Relaxed point defects in CdLi2SiS4 (C2)

Each is one defect in a periodic cell, named by the atoms that it adds and removes. Nearby atoms may have rearranged, and its site needn't be the most stable one. Unless it was free, the lattice is the bulk crystal's, which may come from another functional.

Ag in place of one Cd atom (AgCd11Li24S48Si12, charge -1), relaxed in r2SCAN:
96
Lattice="-8.0583 0 8.067 -12.0689 0 -4.0156 -0.0046 -15.5624 4.029" pbc="T T T"
S -12.323 -3.886 -2.059
Li -10.09 -2.788 -1.961
S -9.95 -6.695 -0.234
S -14.071 -1.567 -0.213
S -6.038 -1.522 -0.217
Li -12.066 -10.368 0.009
Li -8.048 -10.327 0.009
Cd -12.073 -5.45 0.013
Li -8.045 -5.309 0.013
Cd -16.032 -0.008 0.021
Ag -12.075 -0.017 0.008
Cd -8.113 -0.008 0.002
Cd -12.073 -15.511 0.07
S -10.044 -11.73 0.242
S -6.15 -6.709 0.239
S -10.076 -1.566 0.233
S -2.008 -1.54 0.214
S -14.199 -6.692 0.26
S -8.255 -14.073 2.029
Si -10.086 -12.818 2.013
Li -6.044 -12.698 2.016
S -12.325 -9.076 2.007
S -7.801 -9.075 2.045
S -4.266 -9.077 2.001
Li -10.064 -7.999 2.023
Li -2.013 -7.984 2.019
Si -14.09 -7.943 2.029
Si -6.034 -7.946 2.019
S -16.327 -3.854 1.991
S -8.263 -3.876 1.998
S -3.817 -3.876 2.035
Li -14.053 -2.788 1.98
Li -6.04 -2.796 2.019
Si -2.032 -2.751 2.028
Si -10.045 -2.745 2.01
S -11.855 -14.062 2.055
Li -14.025 -12.71 2.062
S -11.821 -3.884 2.084
S -2.019 -11.753 3.788
S -10.054 -11.718 3.777
S -13.981 -6.701 3.805
S -5.92 -6.702 3.793
S -18.118 -1.53 3.834
S -10.067 -1.54 3.829
Cd -4.016 -15.543 4.033
Li -16.106 -10.361 4.045
Li -8.047 -10.364 4.037
Li -12.078 -10.345 4.038
Li -4.022 -10.335 4.034
Cd -16.101 -5.455 4.047
Cd -8.048 -5.473 4.039
Li -12.076 -5.321 4.042
Li -4.029 -5.301 4.025
S -6.03 -11.751 4.28
S -14.1 -11.717 4.306
S -18.224 -6.695 4.287
S -10.175 -6.705 4.282
S -14.085 -1.53 4.251
S -6.037 -1.523 4.258
S -12.3 -14.064 6.024
S -7.85 -14.085 6.039
Si -6.041 -12.831 6.048
Li -10.131 -12.712 6.022
S -16.354 -9.075 6.04
S -8.294 -9.077 6.035
Li -6.041 -7.989 6.049
S -12.317 -3.862 6.01
S -15.9 -14.073 6.054
S -4.233 -14.086 6.056
Si -14.068 -12.819 6.07
Li -18.108 -12.694 6.067
S -11.828 -9.086 6.074
S -3.789 -9.074 6.063
Li -14.09 -8.01 6.054
Si -10.065 -7.952 6.054
Si -18.118 -7.941 6.061
S -15.873 -3.854 6.101
S -7.821 -3.863 6.093
Li -10.068 -2.797 6.054
Si -14.093 -2.734 6.053
Si -6.042 -2.741 6.052
S -6.053 -11.751 7.817
S -14.111 -11.732 7.841
S -9.957 -6.702 7.823
Cd -12.081 -15.51 8.01
Cd -16.106 -15.531 8.075
Cd -8.066 -15.543 8.061
Li -12.086 -10.373 8.073
Li -8.061 -10.336 8.065
Cd -12.085 -5.473 8.061
Li -8.059 -5.317 8.062
S -10.063 -11.754 8.308
S -11.873 -14.088 10.075
S -8.267 -14.089 10.087
Si -10.07 -12.824 10.082
S -7.818 -9.071 10.094

Ag in place of one Cd atom (AgCd11Li24S48Si12, charge +1), relaxed in r2SCAN:
96
Lattice="-8.0583 0 8.067 -12.0689 0 -4.0156 -0.0046 -15.5624 4.029" pbc="T T T"
S -12.361 -3.899 -2.079
Li -10.088 -2.899 -1.993
S -6.046 -1.629 -0.227
S -14.048 -1.494 -0.179
S -9.955 -6.843 -0.138
Li -12.089 -10.445 -0.029
Ag -11.638 -5.098 -0.038
Cd -8.031 -0.033 0.001
Cd -4.076 -0.016 -0.001
Li -8.105 -5.382 0.055
Cd -3.933 -5.282 0.086
S -10.059 -1.536 0.21
S -2.064 -1.544 0.228
S -10.008 -11.679 0.29
S -6.042 -6.541 0.567
Si -14.375 -8.167 1.651
S -12.557 -9.143 1.894
S -11.874 -14.025 2.038
Si -10.064 -12.775 2.05
Li -6.084 -12.781 2.005
Li -14.084 -12.707 2.05
Li -10.138 -8.131 1.979
S -8.289 -3.821 1.977
S -16.407 -3.72 1.991
Li -14.084 -2.826 1.993
Si -10.076 -2.702 2.048
S -8.28 -14.069 2.054
S -7.525 -9.122 2.14
S -11.834 -3.802 2.102
Li -6.044 -2.796 2.084
Si -2.014 -2.727 2.052
S -3.798 -3.837 2.192
Si -6.029 -7.707 2.36
S -14.19 -6.19 2.436
S -4.082 -8.794 2.504
S -2.704 -7.532 3.454
S -2.056 -11.758 3.795
S -10.111 -11.656 3.798
Li -12.211 -5.506 3.831
Cd -16.113 -5.476 3.918
S -18.167 -1.498 3.874
S -10.063 -1.498 3.852
Cd -12.04 -15.51 4.048
Li -12.188 -10.274 4.05
Cd -12.121 -0.032 4.046
Cd -16.073 -15.521 4.092
Cd -0.065 -15.546 4.079
Li -8.048 -10.391 4.104
S -6.009 -6.515 4.103
Cd -8.215 -5.317 4.061
Li -4.111 -10.593 4.232
Li -16.089 -10.445 4.167
S -10.218 -6.787 4.17
Li -3.858 -5.376 4.222
S -14.082 -11.776 4.313
S -6.106 -11.839 4.261
S -14.136 -1.574 4.264
S -6.081 -1.429 4.253
S -18.198 -6.707 4.368
S -12.348 -3.981 5.932
S -7.883 -14.101 6.033
S -4.242 -14.114 6.044
Li -10.064 -12.686 6.033
S -19.583 -9.3 6.034
S -16.103 -8.977 6.045
Si -10.097 -7.915 6.008
Si -14.112 -2.832 6.03
Li -10.165 -2.782 6.045
Si -6.114 -2.638 6.042
S -15.881 -14.053 6.117
S -12.264 -14.075 6.091
Si -6.058 -12.887 6.051
Si -14.062 -12.819 6.1
Li -18.146 -12.67 6.108
S -4.022 -9.209 6.148
S -8.371 -9.099 6.067
S -11.907 -8.991 6.112
Si -17.95 -7.975 6.121
S -15.864 -4.005 6.061
S -7.902 -3.749 6.096
Li -6.181 -7.986 6.186
Li -14.032 -8.073 6.761
S -9.92 -6.568 7.689
S -6.042 -11.814 7.82
S -14.04 -11.708 7.867
Li -11.968 -10.409 8.024
Li -8.015 -10.44 8.019
Li -7.979 -5.215 8.007
Cd -16.141 -15.555 8.107
Cd -8.105 -15.476 8.093
Li -16.039 -10.301 8.075
S -10.05 -11.761 8.329
Li -9.178 -7.735 9.656
S -11.907 -14.101 10.084
S -8.283 -14.06 10.136
Si -10.102 -12.847 10.099

Ag in place of one Cd atom (AgCd11Li24S48Si12, charge -3), relaxed in r2SCAN:
96
Lattice="-8.0583 0 8.067 -12.0689 0 -4.0156 -0.0046 -15.5624 4.029" pbc="T T T"
S -12.393 -3.895 -2.096
Li -10.087 -2.832 -1.943
S -5.995 -1.546 -0.385
S -9.955 -6.662 -0.254
S -14.104 -1.534 -0.236
Li -11.977 -10.493 0.003
Li -8.068 -10.397 0.023
Cd -12.091 -5.42 -0.027
Li -8.03 -5.287 0.02
S -9.977 -11.92 0.159
S -14.207 -6.683 0.231
S -10.189 -1.678 0.212
S -2.017 -1.486 0.2
S -6.132 -6.693 0.254
Cd -8.043 -0.172 0.598
S -12.276 -9.061 1.936
Li -14.095 -2.796 1.932
S -11.858 -14.135 2.003
Si -10.066 -12.915 2.001
S -7.783 -9.078 2.04
S -4.236 -9.027 1.992
Li -10.022 -7.981 2.012
Li -1.975 -7.987 1.996
Si -14.05 -7.943 1.988
Si -6.024 -7.933 2.031
S -8.347 -3.918 2.009
S -3.896 -3.784 2.017
Si -10.163 -2.799 2.013
Si -2.076 -2.704 1.999
Li -6.302 -2.472 2.013
Li -14.092 -12.849 2.089
Li -6.136 -12.747 2.117
S -11.922 -3.98 2.086
S -16.305 -3.946 2.053
S -8.304 -14.212 2.275
Cd -7.965 -0.174 3.291
S -10.123 -11.626 3.633
S -1.9 -11.911 3.812
S -13.946 -6.775 3.809
S -5.931 -6.71 3.817
S -10.158 -1.636 3.837
S -18.099 -1.558 3.945
Li -8.014 -10.435 4.038
Li -12.128 -10.328 3.964
Li -3.802 -10.342 3.976
Li -12.053 -5.397 4.019
Li -4.051 -5.262 3.997
Ag -12.073 -15.561 4.062
Cd -4.072 -15.51 4.055
Li -15.976 -10.278 4.086
Cd -16.064 -5.521 4.077
Cd -8.036 -5.416 4.077
S -5.839 -11.53 4.241
S -14.093 -1.573 4.151
S -14.088 -11.762 4.323
S -18.206 -6.756 4.272
S -10.138 -6.745 4.288
S -6.011 -1.548 4.423
Li -18.196 -12.836 5.931
S -12.267 -3.944 5.929
S -12.258 -14.031 6.045
S -8.049 -13.31 6.014
Si -6.121 -12.553 6.042
Li -10.278 -12.337 6.012
S -3.717 -9.104 6.032
Li -6.012 -8.092 6.021
Si -14.034 -2.78 5.955
S -15.862 -14.145 6.105
S -4.397 -14.045 6.065
Si -14.069 -12.86 6.099
S -11.814 -9.151 6.064
S -8.298 -9.116 6.052
S -16.311 -9.047 6.101
Si -18.101 -7.952 6.075
Li -14.048 -8.008 6.107
Si -10.058 -7.985 6.057
S -15.826 -3.909 6.073
Li -10.044 -2.78 6.055
S -7.788 -3.89 6.165
Si -5.986 -2.762 6.158
S -9.985 -6.722 7.82
S -14.124 -11.773 7.879
S -5.883 -11.552 7.864
Cd -4.045 -15.557 8.044
Cd -12.07 -15.541 8.011
Li -12.145 -10.378 8.119
Li -8.019 -10.403 8.084
Cd -12.084 -5.394 8.078
Li -8.056 -5.37 8.066
Cd -16.095 -15.505 8.235
S -10.112 -11.642 8.409
S -8.344 -14.271 9.782
Si -10.034 -12.91 10.048
S -11.903 -14.086 10.063
S -7.79 -9.095 10.126
Cd -8.027 -15.445 11.972

Ag in place of one Cd atom (AgCd11Li24S48Si12, charge -2, atomic moments summing to 0.5 μB), relaxed in r2SCAN:
96
Lattice="-8.0583 0 8.067 -12.0689 0 -4.0156 -0.0046 -15.5624 4.029" pbc="T T T"
S -12.359 -3.891 -2.082
Li -10.089 -2.803 -1.96
S -6.024 -1.536 -0.288
S -9.948 -6.67 -0.249
S -14.086 -1.551 -0.223
Li -12.005 -10.449 0.005
Li -8.061 -10.37 0.006
Cd -12.084 -5.441 -0.017
Li -8.029 -5.299 0.017
Cd -16.074 -0.01 0.014
Ag -12.073 -0.006 0.018
S -9.997 -11.86 0.183
S -14.205 -6.688 0.243
S -6.129 -6.702 0.244
S -10.135 -1.623 0.229
S -2.015 -1.503 0.214
Cd -8.086 -0.08 0.407
S -11.853 -14.111 2.021
Si -10.066 -12.887 2
S -12.291 -9.066 1.961
S -7.791 -9.073 2.028
S -4.246 -9.052 1.996
Li -10.039 -7.983 2.012
Li -1.991 -7.987 2.006
Si -14.064 -7.945 2.004
Si -6.025 -7.94 2.022
S -16.316 -3.912 2.027
S -8.313 -3.905 2.01
S -3.86 -3.828 2.024
Li -14.077 -2.797 1.96
Si -10.114 -2.782 2.013
Si -2.055 -2.726 2.014
Li -6.17 -2.638 2.02
Li -14.051 -12.804 2.079
Li -6.119 -12.735 2.066
S -11.877 -3.949 2.081
S -8.286 -14.181 2.196
Cd -8.028 -0.098 3.53
S -10.085 -11.661 3.682
S -1.935 -11.866 3.796
S -13.961 -6.745 3.806
S -5.927 -6.713 3.806
S -10.132 -1.598 3.831
S -18.108 -1.544 3.887
Cd -4.051 -15.526 4.033
Li -8.027 -10.381 4.017
Li -12.105 -10.336 3.984
Li -3.877 -10.346 3.998
Li -12.063 -5.365 4.037
Li -4.043 -5.282 4.007
Li -16.03 -10.312 4.07
Cd -16.078 -5.493 4.064
Cd -8.044 -5.45 4.064
S -14.093 -1.552 4.201
S -14.095 -11.747 4.309
S -5.918 -11.611 4.256
S -18.212 -6.733 4.274
S -10.155 -6.737 4.288
S -6.02 -1.546 4.332
S -12.276 -14.044 6.032
S -7.993 -13.597 6.014
Li -18.181 -12.815 5.984
Si -6.065 -12.664 6.043
Li -10.26 -12.439 6.013
S -8.296 -9.114 6.044
S -3.743 -9.096 6.043
Li -6.019 -8.053 6.028
S -12.289 -3.9 5.973
Si -14.064 -2.755 6.006
S -15.879 -14.118 6.083
S -4.338 -14.072 6.059
Si -14.07 -12.844 6.082
S -16.327 -9.053 6.071
S -11.819 -9.138 6.067
Li -14.062 -8.013 6.085
Si -10.061 -7.984 6.055
Si -18.106 -7.943 6.068
S -15.848 -3.884 6.087
S -7.806 -3.879 6.128
Li -10.051 -2.777 6.068
Si -6.012 -2.755 6.106
S -5.958 -11.632 7.846
S -9.97 -6.726 7.82
S -14.12 -11.759 7.859
Cd -12.087 -15.524 8.008
Li -12.121 -10.38 8.103
Li -8.034 -10.353 8.093
Cd -12.074 -5.43 8.07
Li -8.056 -5.351 8.06
Cd -16.106 -15.513 8.17
S -10.083 -11.684 8.366
S -8.324 -14.24 9.861
S -11.898 -14.082 10.063
Si -10.04 -12.891 10.052
S -7.8 -9.08 10.121
Cd -8.042 -15.465 12.031

Ag in place of one Cd atom (AgCd11Li24S48Si12, charge +3), relaxed in r2SCAN:
96
Lattice="-8.0583 0 8.067 -12.0689 0 -4.0156 -0.0046 -15.5624 4.029" pbc="T T T"
Cd -12.044 -0.014 -3.983
S -12.117 -3.979 -2.341
Li -9.906 -2.822 -1.975
S -11.252 -5.451 -1.031
S -8.979 -7.678 -0.639
S -13.882 -1.586 -0.179
S -5.972 -1.648 -0.17
Li -12.044 -10.426 -0.101
Li -8.183 -5.458 0.013
Cd -15.968 -0.072 -0.011
Cd -7.974 -0.058 -0.027
Cd -3.975 -0.076 0.015
Li -8.114 -10.235 0.097
S -10.005 -11.718 0.217
S -10.022 -1.55 0.207
S -1.921 -1.676 0.277
S -6 -6.417 0.705
Ag -12.667 -5.766 0.908
Si -14.3 -8.233 1.728
S -12.42 -9.112 1.825
S -8.313 -3.902 1.922
S -16.288 -3.703 1.935
S -11.823 -14.059 2.017
S -8.229 -14.05 2.045
Li -13.995 -12.767 2.013
Si -10.032 -12.789 2.008
Li -6.036 -12.725 1.986
Li -9.864 -8.244 1.98
Li -6.022 -2.956 2.064
Si -1.935 -2.819 2.099
Li -14.026 -2.693 2.091
Si -10.048 -2.704 2.055
S -7.37 -9.166 2.16
S -3.653 -3.973 2.227
S -11.844 -3.71 2.244
Si -5.943 -7.681 2.421
S -3.969 -8.706 2.582
S -14.111 -6.384 2.815
S -2.632 -7.423 3.646
S -10.082 -11.66 3.748
S -1.973 -11.769 3.794
S -18.077 -1.513 3.818
S -9.962 -1.477 3.839
Cd -16.131 -5.262 3.936
Li -16.05 -10.775 3.964
Li -12.13 -10.25 3.993
Li -12.093 -5.423 3.997
Cd -8.205 -5.326 4.032
Cd -11.944 -15.462 4.079
Li -8.007 -10.474 4.082
S -18.09 -6.781 4.074
S -10.185 -6.836 4.084
Cd -12.031 -0.044 4.06
Li -4.01 -10.619 4.227
S -6.032 -6.58 4.212
Li -3.959 -5.398 4.235
S -5.999 -1.484 4.168
S -13.998 -11.804 4.274
S -6.023 -11.825 4.287
S -14.085 -1.531 4.327
Si -10.147 -7.946 5.933
S -15.823 -14.144 6.037
S -7.82 -14.116 6.001
S -4.163 -14.132 6.04
Si -6 -12.921 6.046
Li -9.941 -12.68 6.015
S -8.488 -9.225 6.031
Si -18.571 -7.434 6.027
S -12.259 -3.932 5.972
S -7.825 -3.732 6.027
Li -10.075 -2.756 5.997
Si -6.026 -2.638 5.983
S -12.223 -14.049 6.129
Li -18.085 -12.869 6.107
Si -14.057 -12.855 6.06
S -12.031 -8.906 6.055
Li -6.222 -8.247 6.057
S -15.785 -3.992 6.106
Si -14.034 -2.801 6.067
S -3.932 -9.302 6.205
Li -14.1 -7.942 6.923
S -9.909 -6.629 7.626
Li -12.019 -10.64 7.681
Li -7.913 -5.409 7.684
S -14.164 -11.667 7.78
S -6.049 -11.881 7.857
Li -8.004 -10.465 8.013
Cd -16.086 -15.526 8.109
Cd -7.997 -15.484 8.064
Cd -11.927 -5.293 8.103
S -10.037 -11.748 8.346
Li -9.876 -8.257 9.376
S -7.766 -9.063 9.984
S -11.862 -14.123 10.111
S -8.259 -14.104 10.121
Si -10.066 -12.868 10.107

Ag in place of one Cd atom (AgCd11Li24S48Si12, atomic moments summing to 0.7 μB), relaxed in r2SCAN:
96
Lattice="-8.0583 0 8.067 -12.0689 0 -4.0156 -0.0046 -15.5624 4.029" pbc="T T T"
S -12.298 -3.842 -2.068
Li -10.07 -2.823 -1.986
S -10.113 -6.783 -0.22
S -14.075 -1.531 -0.215
S -6.032 -1.547 -0.217
Li -12.074 -10.374 0.002
Li -8.059 -10.32 0.018
Ag -12.108 -5.359 0.021
Li -8.152 -5.36 0.009
S -14.058 -6.819 0.227
S -6.175 -6.675 0.246
S -10.053 -1.525 0.232
S -2.026 -1.526 0.19
S -10.05 -11.748 0.251
S -11.861 -14.087 2.013
S -8.243 -14.086 2.012
Si -10.053 -12.828 2.017
Li -14.069 -12.68 2.026
Li -6.033 -12.688 2.013
S -4.278 -9.068 1.981
S -7.819 -9.045 2.039
Li -1.985 -8.035 1.955
Si -6.041 -7.93 2.011
S -16.315 -3.894 1.98
S -8.274 -3.864 1.97
Li -14.057 -2.834 1.997
Li -6.026 -2.833 2.011
Si -10.057 -2.746 2.035
Si -1.994 -2.746 1.992
S -12.322 -9.171 2.052
Si -14.04 -7.977 2.051
Li -10.122 -8.015 2.067
S -3.777 -3.865 2.056
S -11.821 -3.844 2.085
S -10.05 -11.763 3.793
S -2.026 -11.747 3.776
S -13.953 -6.694 3.792
S -5.893 -6.681 3.779
S -18.097 -1.556 3.821
S -10.031 -1.519 3.832
Cd -16.087 -15.552 4.038
Cd -12.071 -15.545 4.038
Cd -8.044 -15.549 4.032
Cd -4.035 -15.538 4.019
Li -8.049 -10.352 4.023
Li -4.024 -10.317 4.019
Cd -16.104 -5.502 4.041
Cd -8.036 -5.473 4.016
Li -3.918 -5.358 4.009
Li -12.057 -5.299 4.023
Cd -12.071 -0.009 4.034
Li -12.063 -10.38 4.091
Li -16.101 -10.329 4.057
S -6.025 -1.547 4.24
S -14.1 -11.739 4.296
S -6.025 -11.735 4.27
S -18.258 -6.694 4.282
S -10.169 -6.692 4.278
S -14.091 -1.557 4.253
S -7.825 -14.075 6.044
S -4.223 -14.077 6.041
Si -6.022 -12.809 6.039
Li -10.065 -12.713 6.048
S -8.3 -9.071 6.015
S -3.791 -9.029 6.047
Si -18.188 -7.96 6.034
Li -6.074 -7.96 6.033
Si -10.066 -7.939 6.047
S -12.309 -3.875 6.016
Li -10.059 -2.816 6.043
Si -6.024 -2.77 6.035
S -15.911 -14.084 6.057
S -12.298 -14.083 6.058
Si -14.106 -12.822 6.062
Li -18.132 -12.691 6.059
S -11.833 -9.07 6.073
S -16.357 -8.993 6.082
Li -14.052 -7.946 6.055
S -15.875 -3.889 6.097
S -7.81 -3.873 6.075
Si -14.094 -2.77 6.055
S -14.111 -11.737 7.825
S -6.029 -11.737 7.812
S -9.96 -6.696 7.819
Li -8.064 -10.372 8.003
Cd -16.096 -15.56 8.068
Cd -8.027 -15.534 8.067
Li -12.085 -10.36 8.061
Cd -12.087 -5.471 8.076
Li -8.078 -5.291 8.075
Cd -8.047 -0.009 8.058
S -10.074 -11.756 8.297
S -7.824 -9.166 10.04
S -11.884 -14.08 10.066
S -8.263 -14.076 10.087
Si -10.076 -12.82 10.073

Ag in place of one Cd atom (AgCd11Li24S48Si12, charge +2, atomic moments summing to 0.7 μB), loosely relaxed in r2SCAN:
96
Lattice="-8.0583 0 8.067 -12.0689 0 -4.0156 -0.0046 -15.5624 4.029" pbc="T T T"
S -12.408 -4.018 -1.857
Li -10.211 -2.95 -1.902
S -6.049 -1.549 -0.259
S -14.058 -1.489 -0.175
Li -12.07 -10.465 -0.09
S -9.917 -6.779 -0.112
Cd -4.014 -0.022 -0.009
Cd -12.106 -15.549 0.055
Li -8.062 -5.275 0.061
Cd -3.952 -5.257 0.105
S -2.015 -1.559 0.25
S -10.059 -1.549 0.215
S -10.024 -11.684 0.258
S -6.065 -6.542 0.551
Ag -11.95 -6.352 1.192
Si -14.489 -8.082 1.52
S -12.529 -8.845 1.67
S -16.406 -3.716 1.945
Li -14.032 -2.866 1.929
S -8.282 -14.055 2.031
S -11.868 -14.032 2.034
Si -10.069 -12.777 2.026
Li -6.076 -12.781 1.987
Li -9.547 -8.087 1.997
S -11.777 -3.93 2.038
S -8.232 -3.811 1.992
Si -10.046 -2.746 2.019
Li -14.124 -12.796 2.052
S -7.423 -9.223 2.114
S -3.847 -3.763 2.147
Si -1.973 -2.77 2.072
Li -6.043 -2.681 2.053
Si -6.018 -7.713 2.329
S -14.222 -6.144 2.387
S -4.067 -8.768 2.456
S -2.762 -7.435 3.384
S -2.042 -11.759 3.818
S -10.111 -11.628 3.76
S -10.106 -1.548 3.828
S -18.146 -1.519 3.901
Cd -8.068 -15.558 4.023
Cd -12.05 -15.524 4.043
Li -12.138 -10.235 3.999
Li -12.145 -5.366 4.013
Cd -16.225 -5.28 3.95
Cd -16.08 -15.539 4.094
Li -8.034 -10.423 4.115
S -10.192 -6.782 4.098
S -6.038 -6.556 4.091
Cd -8.197 -5.267 4.103
Li -3.99 -5.271 4.079
Li -4.111 -10.613 4.174
Li -16.082 -10.433 4.181
S -14.118 -1.566 4.215
S -6.1 -11.852 4.256
S -14.062 -11.737 4.272
S -6.11 -1.413 4.276
S -18.194 -6.69 4.362
S -7.892 -14.088 6.043
S -4.257 -14.136 6.045
Li -10.037 -12.656 6.021
S -19.639 -9.228 6.034
S -11.93 -8.945 6.042
Si -10.105 -7.893 5.963
S -12.342 -3.915 5.975
Si -14.107 -2.761 6.018
S -15.859 -14.036 6.089
S -12.236 -14.045 6.063
Si -6.054 -12.891 6.053
Si -14.041 -12.805 6.056
Li -18.131 -12.717 6.077
S -4.007 -9.221 6.111
S -8.396 -9.097 6.056
S -16.149 -8.948 6.077
Si -17.992 -7.945 6.123
S -15.861 -3.937 6.085
Li -10.13 -2.759 6.086
Si -6.122 -2.621 6.058
Li -6.213 -7.992 6.185
S -7.884 -3.77 6.155
Li -14.049 -8.086 6.77
S -9.942 -6.523 7.62
S -6.022 -11.794 7.813
S -14.028 -11.702 7.83
Li -11.965 -10.456 7.89
Li -16.046 -10.37 8.035
Li -7.988 -10.439 8.015
Cd -12.119 -15.556 8.055
Cd -16.13 -15.545 8.081
Cd -8.161 -15.5 8.078
Li -8.013 -5.175 8.154
S -10.028 -11.721 8.345
Li -9.371 -7.871 9.501
S -11.887 -14.086 10.08
S -8.282 -14.067 10.121
Si -10.085 -12.835 10.102
